Relaxed structures: amorphous Ta45Ti28Ge18Si9 oxide

A learned potential made each cell by melting and quenching, and DFT then relaxed it at 0 K.

A cell of the glass, with its volume free (Ge5O69Si3Ta14Ti9), relaxed in r2SCAN+rVV10:
100
Lattice="11.0051 0 0 0 11.0051 0 0 0 11.0051" pbc="T T T"
Ta 6.705 6.16 0.127
O 1.894 1.459 0.318
O 4.354 3.128 0.299
Ta 10.244 7.132 0.286
O 5.891 7.873 0.34
O 1.091 7.71 0.388
Ta 7.191 0.245 0.638
O 8.361 6.809 0.801
O 6.592 1.867 1.136
O 1.851 4.143 1.054
Ta 0.268 0.949 1.204
Ti 2.841 2.67 1.267
O 10.561 5.498 1.384
O 8.971 0.427 1.595
O 3.508 9.013 1.609
O 0.828 10.232 1.619
O 10.665 2.787 1.733
Ta 5.793 3.614 1.662
Ti 5.37 8.941 1.68
Si 0.397 4.237 1.784
O 5.822 5.5 1.763
Ta 1.738 8.556 1.955
O 6.733 10.135 2.081
O 10.544 7.977 2.299
O 4.218 2.885 2.731
O 2.01 6.795 2.81
O 1.888 1.79 2.882
O 5.739 7.913 3.094
O 6.916 3.541 3.191
Ge 8.898 0.255 3.354
O 0.84 4.261 3.407
O 3.945 0.052 3.585
O 10.562 0.863 3.619
O 8.834 9.581 3.722
O 1.74 9.216 3.85
Ta 9.732 7.941 3.951
O 7.684 1.152 4.161
Ti 1.678 5.815 4.216
O 8.17 6.792 4.17
Ta 3.497 1.779 4.271
Ta 0.299 2.523 4.344
O 9.578 3.587 4.327
O 10.625 6.25 4.592
Ge 6.535 7.51 4.568
O 3.29 5.272 4.773
Ti 3.143 9.809 4.77
Ta 6.966 2.755 4.939
O 5.148 2.398 5.13
O 2.067 2.733 5.121
Ti 9.185 5.099 5.176
O 4.147 8.412 5.263
O 5.671 6.334 5.475
O 10.486 8.731 5.523
O 6.985 8.906 5.538
O 7.441 4.529 5.689
O 1.887 7.014 5.677
O 3.136 0.476 5.833
Ti 3.92 6.645 5.883
O 10.787 2.307 6.138
Ge 0.866 8.211 6.413
O 1.996 9.543 6.486
O 7.632 2.122 6.618
O 9.65 4.732 6.909
O 7.966 6.914 7.074
Ta 7.509 8.767 7.365
O 1.441 4.771 7.546
O 6.812 10.721 7.528
Ta 2.371 0.078 7.673
O 2.138 1.926 7.69
O 3.871 6.63 7.691
Ti 10.085 2.813 7.847
Ta 7.74 5.05 7.838
O 9.143 9.436 7.917
O 5.992 4.411 7.983
O 0.495 7.587 7.97
O 9.503 1.105 8.201
Ta 7.481 1.238 8.293
Si 1.91 3.389 8.359
O 0.831 10.512 8.593
O 3.921 10.625 8.593
O 8.485 3.423 8.671
Ge 0.905 6.048 8.692
O 6.137 8.532 8.661
O 3.374 3.638 8.986
O 0.431 3.121 9.063
O 5.987 2.044 9.15
Si 3.742 6.67 9.312
Ti 10.083 10.327 9.322
O 7.616 6.026 9.423
Ti 5.143 3.697 9.508
Ge 4.9 9.451 9.515
O 2.297 6.075 9.732
O 10.513 6.015 9.757
O 3.696 8.229 9.799
O 8.042 0.107 9.943
O 4.913 5.778 10.013
O 9.901 8.866 10.432
O 10.516 0.637 10.592
O 6.612 4.125 10.9
O 5.491 10.372 10.897

A cell of the glass, with its volume free (Ge6O69Si3Ta14Ti8), relaxed in r2SCAN+rVV10:
100
Lattice="11.0126 0 0 0 11.0126 0 0 0 11.0126" pbc="T T T"
O 10.278 2.59 0.208
Ta 10.58 4.389 0.502
O 6.327 10.562 0.518
Ti 4.98 2.744 0.645
O 5.817 6.257 0.801
O 1.978 8.139 0.763
O 3.512 10.242 0.768
O 8.204 7.814 1.316
O 6.387 3.656 1.372
O 1.784 1.845 1.45
O 4.665 1.253 1.641
O 1.079 4.531 1.622
O 3.933 3.901 1.969
O 9.378 4.546 1.959
Ta 2.726 0.403 2.098
Si 1.425 8.519 2.261
O 1.3 10.161 2.337
Ta 5.9 10.611 2.31
Ta 5.748 5.198 2.392
O 0.1 7.661 2.616
O 5.591 8.653 2.616
Ta 2.247 3.422 2.65
Ti 7.562 8.143 2.946
O 7.555 10.083 2.944
O 4.258 6.153 3.14
O 6.954 6.333 3.209
O 2.52 8.198 3.402
O 4.134 10.508 3.422
O 8.392 2.615 3.457
Ge 9.631 3.863 3.538
O 6.12 1.178 3.733
O 2.875 1.678 3.675
O 0.117 2.836 3.67
Ti 4.239 7.841 3.675
O 5.99 3.853 3.969
Si 6.959 2.506 4.142
O 2.152 4.536 4.106
Ti 10.4 7.087 4.205
O 8.816 7.959 4.203
O 9.693 5.368 4.404
Ta 4.284 0.735 5.002
O 0.868 6.412 5.284
O 0.207 0.465 5.41
Ge 0.241 2.195 5.371
O 4.646 7.845 5.421
O 4.47 2.438 5.634
O 10.855 8.528 5.692
O 7.139 2.734 5.758
O 9.723 2.893 5.921
Ti 1.985 4.892 5.91
O 3.886 5.072 5.861
O 8.713 10.585 5.898
Ta 5.461 4.146 5.979
O 6.703 5.648 6.025
O 5.735 10.818 5.988
O 2.96 10.966 6.003
O 1.534 3.064 6.115
Ge 10.433 10.156 6.327
Ti 0.118 7.011 6.979
Ge 4.111 7.55 7.047
O 7.195 8.37 6.976
Ta 7.211 10.328 7.033
O 2.569 6.731 7.219
O 9.335 6.78 7.216
Ta 8.449 2.787 7.335
O 0.603 5.229 7.338
Ta 7.483 6.541 7.488
O 1.024 10.081 7.517
O 5.534 3.488 7.715
O 4.024 9.164 7.719
Ti 2.842 10.508 7.802
O 7.514 1.166 7.86
O 8.058 4.487 7.937
O 5.289 6.641 8.015
O 9.758 9.763 8.008
O 2.846 4.131 8.196
O 3.495 1.133 8.364
O 9.881 2.207 8.506
O 0.666 7.435 8.752
Ta 4.1 2.866 8.905
Ta 1.821 5.638 8.911
O 6.636 10.088 8.89
Ta 0.169 9.427 9.276
O 7.234 6.828 9.477
O 2.204 9.563 9.618
Ge 6.768 0.397 10.013
Ge 9.889 1.376 10.038
O 5.706 1.823 10.042
O 5.156 4.476 9.961
O 0.752 4.644 10.003
O 3.206 6.129 10.033
O 0.085 0.122 10.123
Ta 5.156 6.347 10.056
O 9.856 8.599 10.334
O 4.434 8.185 10.445
O 8.369 0.785 10.588
O 3.4 2.824 10.624
O 9.566 5.815 10.714
Ti 8.636 7.312 10.691
Si 3.1 8.962 10.87

A cell of the glass, with its volume free (Ge6O69Si2Ta14Ti9), relaxed in r2SCAN+rVV10:
100
Lattice="11.1119 0 0 0 11.1119 0 0 0 11.1119" pbc="T T T"
O 7.791 2.305 0.088
Ta 4.073 5.583 0.054
O 6.161 0.133 0.328
O 5.821 6.01 0.509
O 10.92 6.335 0.531
O 7.177 8.607 0.558
Ta 2.129 8.62 0.718
O 8.974 10.768 0.662
Ta 7.513 6.725 1.2
Ti 7.382 10.16 1.325
Ge 0.498 3.136 1.498
O 7.862 4.708 1.488
Ta 8.225 2.927 1.843
O 10.036 2.469 1.903
O 3.564 5.167 1.863
O 1.864 2.208 2.054
O 2.9 9.709 2.138
O 0.68 4.692 2.231
O 9.153 6.905 2.238
O 1.484 7.463 2.206
Ta 11.03 6.426 2.457
O 0.265 9.948 2.619
O 7.06 1.612 2.658
O 6.61 7.525 2.763
O 8.412 9.673 2.838
O 6.023 10.236 3.127
O 4.19 1.509 3.29
O 5.791 4.97 3.49
Ge 4.076 5.184 3.507
Ge 1.8 9.954 3.463
Ti 2.446 2.229 3.75
Ge 9.939 9.543 3.702
O 8.533 3.571 3.821
Ta 5.826 0.871 3.977
O 10.716 7.914 4
Ti 6.912 8.757 4.02
O 2.045 0.43 4.248
O 0.646 2.999 4.317
O 10.413 5.53 4.28
O 3.504 3.778 4.431
O 3.43 6.543 4.364
O 10.189 11.062 4.548
Ta 7.094 4.449 4.8
O 7.648 6.282 4.786
O 6.117 2.646 4.869
Ti 10.355 3.768 4.994
O 8.628 8.733 4.976
O 2.246 9.185 5.012
Ti 9.307 6.987 5.053
O 7.056 0.123 5.45
O 5.826 8.419 5.454
O 4.611 0.861 5.749
Ti 2.671 7.484 5.695
Ti 4.458 2.77 5.933
O 2.611 2.181 5.969
Ti 2.606 0.379 6.131
Ge 10.424 0.549 6.136
O 9.841 2.206 6.085
O 8.492 4.336 6.164
O 5.722 4.458 6.333
O 1.323 6.568 6.493
O 0.9 0.265 6.744
O 9.819 6.904 6.757
O 10.841 4.455 6.883
O 3.852 7.631 6.993
Si 11.104 6.028 7.238
Ta 5.744 8.008 7.337
O 9.36 10.887 7.266
Ta 7.473 11.098 7.273
O 7.176 9.268 7.535
O 7.552 2.049 7.577
Ta 8.949 3.301 7.696
O 6.534 6.412 7.749
O 3.228 10.59 7.686
O 4.28 3.208 7.765
Ta 5.915 4.572 8.291
O 5.857 0.28 8.473
O 10.303 2.548 8.767
O 7.813 4.389 8.753
O 0.007 6.333 8.845
O 1.891 2.026 9.049
O 5.085 8.823 8.998
Ta 4.163 10.43 9.239
O 4.646 5.533 9.26
O 8.116 0.357 9.371
Ti 3.56 2.67 9.454
O 9.625 9.067 9.521
Si 0.394 1.999 9.698
O 5.73 3.123 9.702
O 11.063 0.478 10.079
O 4.296 1.121 10.125
Ta 6.524 1.361 10.101
Ge 9.544 10.702 10.132
Ta 10.287 7.372 10.198
O 2.97 9.823 10.551
O 3.237 3.894 10.711
O 8.572 6.742 10.662
O 0.446 3.093 10.892
O 0.483 8.67 11.008
O 3.072 7.158 11.06

A cell of the glass, with its volume free (Ge5O69Si3Ta14Ti9), relaxed in r2SCAN+rVV10:
100
Lattice="10.9607 0 0 0 10.9607 0 0 0 10.9607" pbc="T T T"
Ta 3.519 0.286 0.181
O 8.872 1.275 0.176
O 4.209 2.053 0.403
Ti 8.588 3.212 0.374
Si 5.389 3.137 0.453
O 10.584 10.23 0.664
O 3.288 7.074 0.844
O 5.573 8.68 0.834
O 0.509 1.845 0.87
O 7.803 4.778 0.865
Ti 8.574 6.64 1.193
O 10.171 7.437 1.209
O 6.332 0.422 1.538
O 2.927 4.861 1.835
Ti 10.243 0.952 1.852
O 3.075 0.142 2.009
O 5.811 3.434 1.99
O 9.11 2.728 2.114
O 8.029 8.194 2.109
Ti 9.805 8.995 2.179
O 6.2 6.417 2.44
Ti 6.079 8.283 2.496
O 8.766 10.767 2.467
O 0.424 4.164 2.58
Ta 6.89 4.762 2.843
O 0.162 10.371 2.94
O 8.784 5.212 3.036
Ge 7.19 0.295 3.061
O 2.905 2.494 3.247
Ti 2.172 4.218 3.289
Si 3.222 0.917 3.465
Ti 9.996 3.698 3.57
O 4.652 8.462 3.6
O 10.481 1.63 3.779
O 10.082 8.202 3.772
O 6.75 9.723 3.815
O 7.181 1.708 4.033
O 4.597 0.34 4.134
O 1.144 6.148 4.272
O 2.085 0.45 4.527
O 6.425 4.43 4.581
Ta 0.244 0.111 4.715
O 3.381 4.584 4.787
O 0.544 3.633 5.002
Ta 0.039 7.266 5.099
Ta 5.104 9.616 5.087
O 8.832 3.782 5.222
O 1.016 9.06 5.343
Ta 7.176 2.8 5.661
O 9.457 6.339 5.723
O 9.663 10.422 5.74
O 5.522 7.885 6.042
O 5.254 2.624 6.097
O 3.524 9.674 6.096
Ta 3.912 3.886 6.37
O 0.619 1.26 6.519
O 6.297 10.453 6.484
O 8.121 1.489 6.6
Ge 2.122 8.806 6.744
Ta 0.708 3.244 6.778
O 2.672 2.543 7.029
Ta 8.703 5.128 7.006
O 0.81 7.309 7.088
O 1.901 4.865 7.182
O 7.264 3.944 7.253
Ta 8.525 10.684 7.251
O 4.691 5.255 7.377
O 3.148 7.39 7.379
O 10.067 3.841 7.456
Ta 5.392 7.053 7.706
O 7.201 6.488 7.762
O 8.228 8.906 7.766
Si 1.915 6.346 7.886
O 1.566 9.997 7.92
O 3.889 0.584 8.032
Ta 2.029 0.856 8.081
Ti 5.46 10.607 8.206
O 9.566 6.002 8.465
O 9.823 0.037 8.641
O 5.361 8.852 8.559
O 7.125 0.405 8.724
O 0.766 2.326 8.755
Ti 8.698 7.493 8.95
O 2.003 6.209 9.466
O 10.236 8.358 9.487
O 4.625 6.766 9.636
O 2.113 0.799 10.02
Ge 9.846 9.935 10.071
O 5.262 0.039 10.219
Ge 0.633 2.909 10.433
O 10.052 3.769 10.462
O 7.93 7.061 10.544
O 3.24 9.453 10.486
O 2.04 3.877 10.571
O 8.121 9.799 10.608
Ta 7.144 0.444 10.723
O 6.75 2.539 10.669
O 4.812 4.47 10.7
Ge 4.272 8.091 10.753
Ta 3.158 5.396 10.907

A cell of the glass, with its volume free (Ge6O69Si3Ta14Ti8), relaxed in r2SCAN+rVV10:
100
Lattice="10.8593 0 0 0 10.8593 0 0 0 10.8593" pbc="T T T"
O 0.06 5.119 0.014
O 7.797 2.747 0.088
O 6.331 8.774 0.158
O 3.147 9.573 0.189
O 1.806 7.462 0.666
O 4.007 1.65 0.949
O 5.486 6.455 0.943
Ta 2.657 0.287 1.018
O 1.994 3.267 0.998
O 9.095 0.614 1.111
O 0.871 0.663 1.391
O 10.25 2.991 1.487
Si 6.118 7.842 1.495
O 10.36 7.294 1.646
O 8.543 5.204 1.677
Ta 8.099 3.413 1.754
Ge 10.299 1.328 2.197
O 7.576 7.673 2.208
O 6.329 3.612 2.441
O 1.345 5.391 2.446
Si 2.069 3.97 2.5
Ti 1.541 7.252 2.582
Ti 8.955 6.657 2.681
O 5.273 8.532 2.69
O 3.321 10.729 2.749
O 3.613 4.282 2.93
O 1.028 9.134 2.988
O 8.534 2.215 3.207
O 6.252 0.68 3.438
O 1.481 2.845 3.481
O 3.033 7.361 3.609
Ge 4.575 0.304 3.839
O 10.584 0.844 3.847
Ta 5.242 4.327 3.824
O 5.659 6.093 3.952
O 4.116 1.957 4.326
O 9.099 6.093 4.365
O 0.667 6.894 4.409
Ti 7.299 1.643 4.54
Ta 5.317 8.052 4.593
Ta 0.555 9.924 4.576
O 4.613 9.813 4.939
O 6.987 3.585 4.953
O 10.646 4.033 5.042
O 9.693 9.275 4.976
Ta 0.856 2.315 5.242
O 7.013 8.529 5.293
O 1.537 0.549 5.366
Ti 2.394 7.346 5.424
O 8.213 0.442 5.454
Ta 10.576 5.77 5.658
O 4.722 4.058 5.77
O 1.639 8.907 5.795
O 4.171 7.401 5.935
Ge 3.998 2.328 6.061
O 5.822 1.583 6.247
O 2.318 3.068 6.178
Ta 8.284 9.571 6.316
Ge 6.566 4.341 6.549
O 1.662 5.966 6.457
O 10.428 2.083 6.694
O 6.619 6.077 6.658
O 9.493 6.898 6.83
O 3.456 0.925 7.038
O 8.368 4.466 7.326
O 9.804 9.528 7.532
O 7.153 10.62 7.562
O 0.024 4.657 7.685
Ti 9.753 3.236 7.88
O 6.06 3.463 7.978
Ta 8.063 6.414 8.005
O 7.386 8.252 7.996
Ta 6.302 1.573 8.147
Ti 1.95 5.183 8.256
O 8.196 1.998 8.374
O 3.703 5.262 8.481
Ti 3.291 0.085 8.612
O 2.372 9.366 8.574
O 4.955 10.066 8.767
O 4.629 1.794 9.132
Si 10.103 9.785 9.09
O 1.484 6.718 9.227
O 6.684 5.857 9.332
Ta 6.643 9.54 9.326
O 10.449 0.472 9.381
O 1.869 3.641 9.47
O 9.206 6.752 9.579
O 10.1 2.809 9.738
O 4.122 7.476 9.736
O 8.606 9.876 9.819
O 6.821 0.588 9.931
O 0.154 8.788 9.949
O 2.378 1.039 9.98
Ta 4.972 5.816 10.012
Ge 2.543 8.228 9.96
Ta 8.761 1.114 10.164
Ti 3.539 2.676 10.37
Ta 10.783 6.935 10.633
Ge 0.539 3.462 10.779
O 4.501 4.162 10.773

A cell of the glass, with its volume free (Ge5O69Si3Ta14Ti9), relaxed in r2SCAN+rVV10:
100
Lattice="11.1606 0 0 0 11.1606 0 0 0 11.1606" pbc="T T T"
O 6.159 1.432 0.184
O 0.476 3.627 0.232
O 6.434 4.346 0.21
Ta 7.565 7.348 0.441
O 8.907 6.123 0.517
Ti 2.326 3.187 0.603
O 4.194 3.302 0.605
Ti 10.597 5.227 0.613
O 1.35 10.147 0.607
O 9.834 10.103 0.728
O 11.073 1.247 0.889
O 2.581 5.036 1.249
Ta 4.559 5.253 1.205
O 0.467 6.594 1.238
O 3.127 8.023 1.194
Si 0.08 10.858 1.189
O 5.884 6.914 1.318
Ta 6.036 2.707 1.635
O 8.13 8.287 2.027
O 2.183 2.348 2.215
O 7.812 2.864 2.185
O 10.218 4.383 2.273
Ta 1.948 6.811 2.369
Ta 9.031 9.82 2.547
O 5.365 4.239 2.595
O 5.508 9.646 2.719
O 7.816 11.146 2.697
O 3.918 6.37 2.778
O 10.923 10.607 2.795
O 5.494 1.412 2.899
Ge 8.77 4.009 3.125
Ti 5.177 7.862 3.06
O 1.326 8.451 3.132
O 7.844 5.478 3.337
Ti 6.119 11.041 3.689
Ta 1.803 1.788 3.936
O 1.259 5.846 3.85
O 1.877 11.128 3.914
O 6.537 7.512 4.125
O 9.636 9.071 4.192
O 0.106 2.233 4.464
O 4.024 8.252 4.529
Ta 0.597 9.587 4.515
O 8.791 3.229 4.725
O 9.814 6.049 4.985
Ta 7.979 6.524 4.965
O 4.692 11.1 4.958
O 2.841 2.598 5.25
O 7.374 10.523 5.17
O 0.55 7.907 5.462
Ta 0.478 6.049 5.62
Ge 10.137 2.797 5.749
Ta 3.837 9.655 5.696
O 10.581 10.542 5.811
O 2.029 9.824 5.888
Ti 8.74 9.754 5.98
O 4.838 4.154 6.08
O 2.22 5.345 6.213
O 7.12 5.391 6.157
O 8.269 8.033 6.175
Ge 3.139 3.908 6.387
O 10.927 4.215 6.456
O 9.881 1.559 6.916
Si 5.733 5.156 6.944
O 4.93 6.564 7.294
O 4.607 9.49 7.395
Ti 11.024 0.148 7.594
O 1.438 1.016 7.565
O 0.113 6.51 7.578
O 0.463 9.478 7.929
O 8.917 10.183 7.915
O 2.94 3.39 8.044
Ti 10.537 4.859 8.445
O 4.003 0.766 8.49
O 6.002 4.755 8.497
O 8.779 4.9 8.545
Ge 2.583 1.792 8.65
Ti 0.441 7.969 8.807
O 11.02 3.071 8.918
Ta 4.852 10.328 9.087
O 7.152 2.59 9.164
Ta 5.271 6.633 9.205
O 6.579 11.088 9.262
O 10.696 0.318 9.48
O 5.219 8.452 9.605
Ti 7.499 4.271 9.817
O 2.014 8.117 9.76
Ta 9.125 10.076 9.788
O 7.027 6.488 9.896
O 10.225 8.553 9.856
O 11.007 5.718 9.958
Si 7.097 1.272 10.065
O 2.145 1.973 10.323
O 8.625 0.848 10.466
Ta 10.433 2.23 10.478
O 4.201 5.844 10.461
O 7.759 9.012 10.628
O 3.717 10.289 10.588
O 9.081 3.487 10.81
Ge 2.56 9.076 11.117
